Relaxed crystal structures

Mg(BF4)F (Cmc21), relaxed in r2SCAN+U:
{"group": "Cmc2_1", "cell": {"a": 6.328, "b": 11.786, "c": 5.155}, "sites": [["Mg", "4a", 0, 0.1086, 0], ["B", "4a", 0, 0.3013, 0.4813], ["F", "4a", 0, 0.0228, 0.3024], ["F", "4a", 0, 0.2187, 0.6777], ["F", "4a", 0, 0.2513, 0.2344], ["F", "8b", 0.1798, 0.3694, 0.5051]]}

MnH2F4 (Fdd2), relaxed in r2SCAN+U:
{"group": "Fdd2", "cell": {"a": 9.373, "b": 10.409, "c": 6.362}, "sites": [["Mn", "8a", 0, 0, 0], ["F", "16b", 0.0967, 0.183, 0.0332], ["F", "16b", 0.1491, 0.9284, 0.233], ["H", "16b", 0.2365, 0.9809, 0.2542]]}

NaMnF3 (Pna21), relaxed in r2SCAN+U:
{"group": "Pna2_1", "cell": {"a": 5.734, "b": 5.531, "c": 7.967}, "sites": [["Na", "4a", 0.0549, 0.9879, 0.27], ["Mn", "4a", 0.5103, -0.0001, 0.008], ["F", "4a", 0.4406, 0.1203, 0.2542], ["F", "4a", 0.3313, 0.6757, 0.0601], ["F", "4a", 0.2858, 0.6982, 0.4339]]}
